Relaxed surfaces of HgSnAs2 (I-42d)

Miller indices refer to the conventional cell with roughly a = 6.1 Å, c = 12.0 Å. A slab's termination, or an adsorbate's site, needn't be the most stable one. Unless it was free, the lattice is the bulk crystal's, which may come from another functional.

A (323) slab (28 As, 14 Hg and 14 Sn atoms), relaxed in r2SCAN+rVV10 with the first 22 atoms held:
56
Lattice="11.3857 0 0 -4.6774 12.6312 0 0 0 25.0142" pbc="T T F"
Sn 9.741 0.874 10.452
As 6.552 4.716 10.66
Hg 5.693 2.224 10.843
As 2.513 6.062 11.03
Hg 1.645 3.575 11.233
As -1.553 7.398 11.416
Sn 8.983 4.925 11.624
As 5.776 8.753 11.828
Sn 4.935 6.276 12.015
As 1.746 10.118 12.222
Hg 0.887 7.626 12.405
As -2.293 11.464 12.592
Hg -3.161 8.976 12.796
As 9.704 0.169 12.979
Sn 4.177 10.327 13.187
As 5.648 1.524 13.39
Sn 0.129 11.677 13.577
As 1.617 2.889 13.785
Hg 0.758 0.397 13.968
As 8.964 4.235 14.155
Hg 8.096 1.747 14.358
As 4.898 5.571 14.541
As 4.434 5.46 7.206
As 8.128 8.013 7.353
As 0.739 7.21 7.47
Sn 4.591 2.86 7.644
Hg 6.713 6.162 8.401
Hg -0.049 5.07 8.528
Hg 6.8 9.863 8.511
As -0.465 10.837 8.642
Sn 3.125 7.131 8.765
As -4.479 12.45 8.828
Sn -1.203 8.351 8.947
As 7.458 1.055 9.189
As 4.425 9.362 9.736
As 3.259 2.131 9.815
Hg 1.78 11.477 9.965
Sn -2.159 12.242 10.048
As -0.791 3.388 10.283
Sn 3.968 3.077 14.836
Hg 7.448 6.169 15.032
As 0.552 7.061 14.994
Sn 0.068 4.479 15.14
Hg 3.069 7.268 15.343
As 8.148 8.585 15.404
As 4.124 9.653 15.711
As 0.193 11.027 16.127
Hg 2.807 11.779 16.527
As -3.938 12 16.474
Sn -0.875 8.566 16.748
Hg 3.258 0.301 16.841
Sn 10.637 1.321 17.09
As 8.094 1.565 17.097
Sn 6.395 9.627 17.152
As 3.145 2.828 17.4
As 0.75 3.459 17.545

A (100) slab (24 As, 12 Hg and 12 Sn atoms), relaxed in r2SCAN+rVV10:
48
Lattice="6.1202 0 0 0 11.9986 0 0 0 32.6406" pbc="T T F"
As 1.02 9.618 7.004
As 5.261 7.997 7.19
Sn 0.489 5.867 8.324
Sn 3.11 8.875 8.664
Hg 0.518 11.437 8.701
Hg 3.097 3.223 9.655
As 4.429 10.69 10.088
As 1.374 1.443 10.211
As 4.827 4.94 10.236
As 1.666 7.331 10.24
Hg 6.048 8.974 11.262
Sn 6.018 3.111 11.725
Sn 3.012 0.041 11.818
Hg 3.055 6.073 12.072
As 1.48 10.386 13.144
As 4.504 1.635 13.277
As 4.724 7.668 13.272
As 1.536 4.384 13.355
Hg 0.036 0.017 14.558
Sn 0.049 6.049 14.749
Sn 3.076 9.063 14.784
Hg 3.094 3.028 15.109
As 4.541 10.676 16.247
As 1.424 1.458 16.349
As 1.636 7.458 16.291
As 4.639 4.677 16.394
Hg 6.087 9.027 17.531
Sn 3.012 0.049 17.892
Sn 6.104 3.064 17.856
Hg 3.024 6.017 18.083
As 1.524 10.383 19.286
As 4.456 1.669 19.369
As 4.676 7.634 19.364
As 1.58 4.387 19.496
Hg 0.006 0.074 20.568
Sn 0.048 6.041 20.823
Sn 3.163 9.111 20.916
Hg 3.132 2.974 21.378
As 1.394 1.332 22.401
As 1.686 7.442 22.43
As 4.353 10.939 22.405
As 4.752 4.691 22.552
Hg 6.083 9.222 22.986
Hg 2.542 5.438 23.939
Sn 6.07 2.876 23.976
Sn 2.571 11.867 24.317
As 3.919 1.998 25.451
As 2.04 3.618 25.637

A (103) slab (16 As, 8 Hg and 8 Sn atoms), relaxed in r2SCAN+rVV10 with the first 12 atoms held:
32
Lattice="6.1202 0 0 -3.0601 10.9668 0 0 0 27.2447" pbc="T T F"
As 1.514 3.742 11.316
Hg 3.06 5.844 11.735
As 1.53 7.958 12.144
Sn 3.06 10.046 12.572
As 4.606 1.181 12.99
Sn 0 3.282 13.409
As 4.59 5.37 13.836
Hg 0 7.484 14.246
As -1.546 9.586 14.664
Hg 3.06 0.72 15.083
As 1.53 2.835 15.492
Sn 3.06 4.923 15.92
As 2.102 3.987 7.482
As 1.154 8.808 7.727
Hg 2.324 6.504 7.959
As 4.056 2.641 8.322
Hg 2.971 9.983 8.958
Sn -0.02 4.193 9.203
As -1.518 6.353 9.617
Sn -0.019 8.414 10.058
As -1.361 10.646 10.624
Hg 3.482 1.952 10.725
As 1.523 7.022 16.389
Sn 3.053 9.125 16.752
As 4.73 0.383 17.132
Hg 0.142 2.531 17.722
As 4.458 4.461 18.12
Hg -0.455 6.833 18.103
Sn 2.756 0.06 18.73
As -1.745 8.882 19.038
Sn 2.159 4.396 19.505
As 1.486 1.892 19.995

A (103) slab (24 As, 12 Hg and 12 Sn atoms), relaxed in r2SCAN+rVV10 with the first 12 atoms held:
48
Lattice="6.1202 0 0 -3.0601 10.9668 0 0 0 33.9408" pbc="T T F"
As -1.546 9.586 14.664
Hg 3.06 0.72 15.083
As 1.53 2.835 15.492
Sn 3.06 4.923 15.92
As 1.546 7.024 16.338
Sn 3.06 9.125 16.757
As 4.59 0.246 17.184
Hg 0 2.361 17.594
As 4.574 4.463 18.012
Hg 0 6.564 18.431
As -1.53 8.679 18.84
Sn 0 10.766 19.268
As 2.097 3.962 7.479
As 1.169 8.821 7.75
Hg 2.264 6.484 7.899
As 4.065 2.64 8.305
Hg 3.033 9.941 8.957
Sn -0.004 4.164 9.222
As -1.459 6.373 9.5
Sn 0.057 8.394 10.117
As -1.312 10.621 10.625
Hg 3.501 1.938 10.696
As 1.465 3.664 11.369
Hg 3.112 5.732 11.501
As 1.638 7.91 12.164
Sn 3.089 10.067 12.564
As 4.584 1.196 12.973
Sn -0.025 3.313 13.436
As 4.534 5.386 13.806
Hg 0.008 7.46 14.162
As 1.559 1.916 19.694
Sn 3.066 4.026 20.107
As 1.551 6.125 20.524
Hg 3.109 8.226 20.945
As 1.508 10.294 21.391
Hg -0.078 1.494 21.694
As 4.555 3.599 22.243
Sn 0.074 5.615 22.603
As -1.487 7.716 23.069
Sn -0.014 9.852 23.482
As 1.624 1.094 23.783
Hg 3.146 3.186 24.485
As 1.416 5.191 24.831
Hg 2.65 7.567 24.776
Sn 5.848 0.761 25.466
As 1.337 9.585 25.751
Sn -0.922 5.11 26.171
As 4.567 2.602 26.706

A (314) slab (28 As, 14 Hg and 14 Sn atoms), relaxed in r2SCAN+rVV10 with the first 20 atoms held:
56
Lattice="7.3973 0 0 -2.3337 18.6797 0 0 0 27.2944" pbc="T T F"
Sn 4.866 6.702 12.023
As 3.642 9.023 12.027
Hg 0 16.042 12.023
As -1.21 18.391 12.019
As 4.809 1.709 12.849
Sn 1.167 8.707 12.836
As -0.043 11.035 12.823
Hg 3.699 18.047 12.836
Sn 2.334 1.373 13.649
Hg 4.866 10.712 13.649
As 3.656 13.062 13.645
As 1.111 3.693 13.654
As 4.823 5.706 14.45
Sn 6.032 3.378 14.463
Hg 1.167 12.718 14.463
As -0.056 15.06 14.475
Hg 2.334 5.383 15.276
As 1.124 7.732 15.271
Sn 4.866 14.723 15.276
As 3.642 17.044 15.28
As 2.004 14.584 7.739
As -2.091 17.474 7.853
Hg -0.361 15.585 8.259
As 3.938 0.655 8.595
Sn 2.867 16.97 8.861
As 0.146 2.799 9.233
As -0.785 9.468 9.253
As 2.416 12.657 9.425
Sn 1.419 0.517 9.485
Hg 4.206 10.472 9.749
Hg 5.085 2.519 10.242
As 3.917 4.942 10.319
Sn 0.018 11.803 10.384
As -1.179 14.16 10.434
As -0.23 7.577 10.803
Hg 1.604 3.987 10.968
Sn 3.75 14.037 11.262
As 2.538 16.311 11.359
Hg 5.904 7.638 15.902
As 2.496 0.345 16.088
As 4.84 9.985 16.181
Sn 1.206 16.541 16.331
Hg 7.34 0.242 16.391
Sn 2.37 9.436 16.837
As 0.845 11.602 16.842
As 6.013 2.434 16.919
Hg 3.415 2.546 17.285
Hg 2.756 13.006 17.668
As 2.005 4.617 17.816
As 5.056 13.989 17.811
As 5.653 6.131 18.214
Sn 5.922 11.407 18.243
Sn -0.364 3.903 18.92
Hg 0.081 7.659 19.033
As 2.351 8.705 19.377
Sn 3.357 6.211 19.477

A (314) slab (28 As, 14 Hg and 14 Sn atoms), relaxed in r2SCAN+rVV10 with the first 20 atoms held:
56
Lattice="7.3973 0 0 -2.3337 18.6797 0 0 0 27.2944" pbc="T T F"
Sn 4.866 6.702 12.023
As 3.642 9.023 12.027
Hg 0 16.042 12.023
As -1.21 18.391 12.019
As 4.809 1.709 12.849
Sn 1.167 8.707 12.836
As -0.043 11.035 12.823
Hg 3.699 18.047 12.836
Sn 2.334 1.373 13.649
Hg 4.866 10.712 13.649
As 3.656 13.062 13.645
As 1.111 3.693 13.654
As 4.823 5.706 14.45
Sn 6.032 3.378 14.463
Hg 1.167 12.718 14.463
As -0.056 15.06 14.475
Hg 2.334 5.383 15.276
As 1.124 7.732 15.271
Sn 4.866 14.723 15.276
As 3.642 17.044 15.28
As 1.992 14.576 7.737
As -2.104 17.464 7.847
Hg -0.373 15.576 8.261
As 3.909 0.624 8.542
Sn 2.861 16.957 8.853
As -0.784 9.463 9.255
As 0.159 2.793 9.352
As 2.413 12.652 9.425
Sn 1.416 0.5 9.479
Hg 4.209 10.473 9.745
Hg 5.072 2.395 10.202
As 4 4.922 10.308
Sn 0.017 11.799 10.382
As -1.181 14.156 10.441
As -0.229 7.576 10.81
Hg 1.709 4.029 10.982
Sn 3.745 14.034 11.262
As 2.539 16.311 11.354
Hg 5.905 7.637 15.905
As 2.497 0.338 16.087
As 4.835 9.982 16.179
Sn 1.208 16.532 16.346
Hg 7.341 0.24 16.388
Sn 2.364 9.439 16.835
As 0.835 11.604 16.845
As 6.014 2.429 16.92
Hg 3.413 2.532 17.277
Hg 2.745 13.011 17.668
As 2.008 4.608 17.817
As 5.044 13.991 17.815
As 5.663 6.131 18.214
Sn 5.909 11.41 18.239
Sn -0.362 3.899 18.914
Hg 0.085 7.664 19.04
As 2.355 8.71 19.378
Sn 3.359 6.218 19.455

A (314) slab (44 As, 22 Hg and 22 Sn atoms), relaxed in r2SCAN+rVV10 with the first 20 atoms held:
88
Lattice="7.3973 0 0 -2.3337 18.6797 0 0 0 33.7995" pbc="T T F"
Hg 2.334 5.383 15.276
As 1.124 7.732 15.271
Sn 4.866 14.723 15.276
As 3.642 17.044 15.28
As 2.291 0.376 16.076
Hg 6.032 7.388 16.089
As 4.809 9.73 16.102
Sn 1.167 16.728 16.089
Hg 7.199 0.054 16.902
As 5.99 2.403 16.898
Sn 2.334 9.394 16.902
As 1.111 11.714 16.906
Hg 3.501 2.059 17.715
As 2.278 4.401 17.728
Sn -1.365 11.399 17.715
As 4.823 13.727 17.702
Sn -0.198 4.064 18.528
As 5.976 6.385 18.532
Hg 2.334 13.404 18.528
As 1.124 15.753 18.524
As 1.997 14.54 7.921
As -2.151 17.457 7.922
Hg -0.346 15.64 8.25
As 3.914 0.584 8.662
Sn 2.867 16.91 9.062
As 0.069 2.703 9.196
As -0.94 9.667 9.344
Sn 1.392 0.474 9.561
As 2.256 12.725 9.69
Hg 4.066 10.684 9.759
As 3.733 5.051 10.007
Hg 4.93 2.705 10.122
As -1.405 14.097 10.322
Sn -0.124 11.835 10.699
As -0.418 7.698 10.775
Hg 1.517 3.974 10.865
Sn 3.659 14.058 11.523
As 2.569 16.398 11.605
Sn 4.672 6.685 11.828
Hg 0.013 15.737 11.785
As 3.331 8.992 11.858
As -1.043 18.238 12.063
As 4.84 1.81 12.761
Sn 0.919 8.776 12.852
Hg 3.919 18.326 12.928
As -0.081 11.145 13.19
As 1.149 3.722 13.549
Hg 4.789 10.348 13.51
Sn 2.389 1.364 13.625
As 3.735 12.869 13.822
Sn 6.049 3.449 14.42
As 4.826 5.798 14.36
As -0.101 15.16 14.435
Hg 1.273 12.984 14.604
Sn 3.499 6.091 19.324
As 2.305 8.433 19.335
Hg -1.374 15.357 19.391
As 4.871 17.766 19.365
As 3.475 0.996 20.15
Hg -0.199 8.121 20.081
As 5.981 10.45 20.165
Sn 2.405 17.351 20.173
Hg 3.427 10.301 20.863
Sn 1.011 0.736 21.032
As -0.202 3.092 20.982
As 2.306 12.64 21.048
Hg 4.679 2.757 21.67
As 3.434 5.088 21.754
Sn -0.115 12.054 21.828
As -1.607 14.23 21.781
Hg 0.826 5.111 22.355
As -0.269 7.41 22.647
As 2.409 16.377 22.621
Hg -0.158 16.066 22.794
Sn 3.467 13.895 23.134
As 3.133 9.009 23.243
Sn 4.657 6.85 23.261
As -1.356 18.386 23.447
Hg 3.451 18.558 23.736
Hg 5.075 10.352 24.126
As 4.28 1.919 24.254
As -0.015 11.305 24.367
As 0.637 3.483 24.658
Sn 0.886 8.722 24.754
Sn 1.943 1.211 25.467
Hg 2.374 5.085 25.523
Sn 5.649 3.67 25.604
As 4.67 6.105 25.838

A (314) slab (44 As, 22 Hg and 22 Sn atoms), relaxed in r2SCAN+rVV10 with the first 20 atoms held:
88
Lattice="7.3973 0 0 -2.3337 18.6797 0 0 0 33.7995" pbc="T T F"
Hg 2.334 5.383 15.276
As 1.124 7.732 15.271
Sn 4.866 14.723 15.276
As 3.642 17.044 15.28
As 2.291 0.376 16.076
Hg 6.032 7.388 16.089
As 4.809 9.73 16.102
Sn 1.167 16.728 16.089
Hg 7.199 0.054 16.902
As 5.99 2.403 16.898
Sn 2.334 9.394 16.902
As 1.111 11.714 16.906
Hg 3.501 2.059 17.715
As 2.278 4.401 17.728
Sn -1.365 11.399 17.715
As 4.823 13.727 17.702
Sn -0.198 4.064 18.528
As 5.976 6.385 18.532
Hg 2.334 13.404 18.528
As 1.124 15.753 18.524
As -2.023 17.125 7.665
As 2.145 14.318 7.856
Hg -0.215 15.332 8.087
As 4.175 0.382 8.336
Sn 3.029 16.703 8.931
Sn 1.732 0.055 9.159
As -0.878 9.594 9.315
As 2.326 12.593 9.701
As 4.018 4.978 9.84
Hg 4.113 10.533 9.808
Hg 4.888 2.429 9.971
As -1.416 13.993 10.242
As 0.317 1.899 10.318
Sn -0.093 11.752 10.677
As -0.316 7.657 10.769
Hg 2 3.84 10.865
Sn 3.685 13.964 11.549
As 2.664 16.357 11.495
Hg 0.206 15.475 11.635
As 1.001 0.024 11.85
Sn 4.796 6.609 11.796
As 3.398 8.899 11.874
As 4.739 1.905 12.75
Sn 0.966 8.753 12.853
Hg 3.671 18.366 13.05
As -0.024 11.13 13.178
Hg 4.854 10.309 13.505
As 1.111 3.795 13.55
Sn 2.324 1.459 13.686
As 3.721 12.827 13.863
As 4.828 5.795 14.349
As -0.132 15.255 14.345
Sn 6.042 3.455 14.438
Hg 1.224 13.061 14.63
Sn 3.497 6.093 19.316
As 2.299 8.435 19.332
Hg -1.377 15.356 19.408
As 4.869 17.764 19.363
As 3.47 0.987 20.143
Hg -0.212 8.136 20.078
As 5.97 10.459 20.165
Sn 2.409 17.348 20.177
Hg 3.411 10.309 20.862
Sn 1.008 0.732 21.03
As -0.209 3.085 20.974
As 2.304 12.651 21.05
Hg 4.662 2.763 21.652
As 3.428 5.097 21.747
Sn -0.112 12.05 21.833
As -1.617 14.217 21.787
Hg 0.813 5.111 22.335
As -0.267 7.412 22.641
As 2.403 16.367 22.623
Hg -0.164 16.054 22.79
As 3.126 9.01 23.243
Sn 3.463 13.882 23.158
Sn 4.656 6.86 23.251
As -1.358 18.38 23.445
Hg 3.445 18.552 23.723
Hg 5.072 10.347 24.127
As 4.27 1.911 24.241
As -0.014 11.29 24.37
As 0.642 3.486 24.653
Sn 0.884 8.704 24.764
Sn 1.934 1.208 25.467
Sn 5.64 3.685 25.546
Hg 2.365 5.102 25.519
As 4.669 6.11 25.831
